Relaxed point defects in Sc3Hf4N8 (C2/m)

Each is one defect in a periodic cell, named by the atoms that it adds and removes. Nearby atoms may have rearranged, and its site needn't be the most stable one. Unless it was free, the lattice is the bulk crystal's, which may come from another functional.

One Hf vacancy (Hf23N48Sc18), relaxed in r2SCAN:
89
Lattice="8.9374 4.4994 4.5222 -4.464 8.9988 4.526 -4.464 -8.9988 4.526" pbc="T T T"
Sc -0.018 0.056 0.126
Hf -2.241 -4.514 2.284
N -2.235 -2.369 2.277
N 0.104 -0.219 2.296
Hf 2.214 0.036 2.258
N 2.48 2.123 2.263
Hf -2.211 4.464 2.267
N -2.259 -4.508 4.441
N 2.18 0.025 4.392
Hf -0.018 0.059 4.395
Sc -2.193 2.235 4.407
Sc 2.188 2.272 4.391
Sc 0.021 4.444 4.398
N -2.243 4.478 4.398
N 6.677 4.504 4.441
Sc -2.23 -2.25 4.525
N 0.008 -2.244 4.534
Sc 2.237 -2.238 4.535
Sc 4.469 0 4.524
N 4.488 2.26 4.534
Hf -4.466 4.484 4.53
Hf 4.47 4.499 4.523
N -4.452 6.722 4.539
Sc -2.23 6.749 4.525
N -0.008 6.776 4.511
Sc -2.267 -6.735 4.644
Sc 0.009 -4.513 4.565
N -2.202 0.008 4.61
Sc 6.72 2.249 4.558
N 2.263 4.495 4.605
Hf -4.443 -4.559 4.656
N 0 2.221 4.661
N 4.373 4.484 6.748
N 0.104 -4.484 6.825
Hf 2.263 -4.494 6.807
N -4.565 -4.28 6.755
N 2.228 -2.332 6.763
Hf -4.497 -2.203 6.773
Hf 0.047 -2.212 6.788
Hf 4.479 -2.25 6.812
N -2.226 -2.13 6.774
N -4.392 0.037 6.812
Hf -2.22 0.015 6.767
N -0.07 0 6.789
N 4.547 0 6.784
Hf -4.462 2.25 6.788
N -2.234 2.159 6.806
Hf -0.002 2.25 6.761
Hf 4.429 2.212 6.785
N 2.249 2.332 6.81
N -4.532 4.462 6.765
N 0.073 4.474 6.829
Hf 2.213 4.494 6.766
N 2.191 6.64 6.768
Hf -4.428 6.702 6.803
N -2.196 6.809 6.782
Hf -0.023 6.753 6.766
Hf 4.423 6.779 6.773
N 6.461 6.876 6.784
N -0.039 8.947 6.758
N 4.516 9.05 6.815
Hf 0.054 11.218 6.8
N 4.477 -2.221 8.912
N -2.268 -0.001 8.934
N 2.208 4.502 8.926
N -0.012 -2.26 9.039
Sc -2.243 -2.249 9.015
Hf -4.459 0.016 9.047
Sc 0.008 0 9.049
Sc 2.24 2.238 9.038
N 4.468 2.244 9.039
Sc -2.213 2.254 9.05
Hf 0.006 4.499 9.049
Sc 4.468 4.513 9.008
N 0 6.733 9.025
Sc 2.226 6.745 9.049
N 4.453 6.768 9.048
N -4.44 2.231 9.051
N 0.013 2.266 9.073
Sc 2.289 -2.272 9.182
N -6.682 0.021 9.179
N 2.297 -0.025 9.181
N -2.195 4.496 9.173
N 2.281 9 9.165
Hf 0.036 2.246 11.333
N 2.209 2.19 11.317
N -2.178 2.358 11.331
N -0.06 4.525 11.27
N 2.246 6.84 11.293

One N vacancy (Hf24N47Sc18, net moment 1 μB), relaxed in r2SCAN:
89
Lattice="8.9374 4.4994 4.5222 -4.464 8.9988 4.526 -4.464 -8.9988 4.526" pbc="T T T"
N 2.237 2.131 2.218
N -2.228 -2.343 2.261
N 0.09 -0.001 2.256
N -2.23 2.342 2.262
Hf -0.006 2.253 2.25
Hf 2.239 -0.002 2.368
N -2.261 -4.499 4.418
N 2.209 -0.002 4.384
N -2.263 4.499 4.419
N 6.674 4.5 4.415
N -4.461 -6.74 4.529
N -4.468 -2.259 4.531
Sc -2.236 -2.248 4.526
N 0.004 -2.237 4.517
Hf -0.027 0.001 4.528
N 0.004 2.237 4.52
N -4.469 2.26 4.53
Sc -2.234 2.25 4.526
Sc 2.24 2.265 4.541
N 4.47 2.26 4.518
Sc 0.034 4.475 4.511
Hf 4.468 4.492 4.522
N -4.461 6.739 4.527
Sc 2.261 6.696 4.506
N 0.002 6.775 4.529
Sc -2.229 -6.575 4.553
N -2.196 0 4.634
N 2.267 4.49 4.629
Sc 8.744 4.5 4.559
Sc -2.227 6.573 4.553
N -2.227 6.866 6.745
N -0.086 8.998 6.726
N -4.535 -4.501 6.76
N 0.076 -4.504 6.809
N -6.696 -2.336 6.832
Hf 0.001 -2.252 6.78
N 2.237 -2.337 6.778
Hf 4.48 -2.26 6.805
Hf -4.469 -2.242 6.803
N -2.227 -2.159 6.787
Hf -2.215 0.001 6.76
N -0.064 0.001 6.757
N 4.538 0.001 6.803
Hf 6.703 0.01 6.779
Hf -4.469 2.239 6.804
N -2.227 2.16 6.789
N -6.695 2.336 6.831
Hf 0.01 2.255 6.783
N 2.239 2.338 6.78
Hf 4.472 2.256 6.784
N -4.536 4.501 6.759
N 0.078 4.504 6.815
Hf 2.243 4.498 6.792
N 4.406 4.499 6.763
Hf -4.47 6.748 6.777
Hf 0.017 6.739 6.779
N 2.235 6.654 6.782
Hf 4.47 6.743 6.78
N 4.538 8.997 6.807
N -4.389 0.001 6.86
N 2.213 4.499 8.945
N 0.006 -2.265 9.045
Sc 2.219 -2.22 9.032
N -2.25 0.001 8.95
Sc 0.021 0.008 9.05
Hf 4.435 0.026 9.04
Sc -2.198 2.303 9.033
Sc -4.434 4.524 9.031
Sc 4.466 4.499 9.044
Hf 4.438 8.972 9.038
Sc 2.219 11.218 9.032
Hf -4.254 -0.001 9.082
N -4.462 2.222 9.052
N 0.011 2.269 9.055
Sc 2.237 2.264 9.051
Hf 0.026 4.506 9.051
Sc -2.22 6.733 9.067
N 0.011 6.732 9.054
Sc 2.238 6.734 9.052
Sc 0.027 8.99 9.073
N 2.268 0.007 9.158
N -2.193 4.508 9.156
N 2.263 8.991 9.157
Hf 2.236 -0.01 11.302
Hf -4.456 2.256 11.302
N -2.231 2.343 11.306
Hf 0.015 2.259 11.328
Hf -2.236 4.5 11.297
N -0.062 4.499 11.327
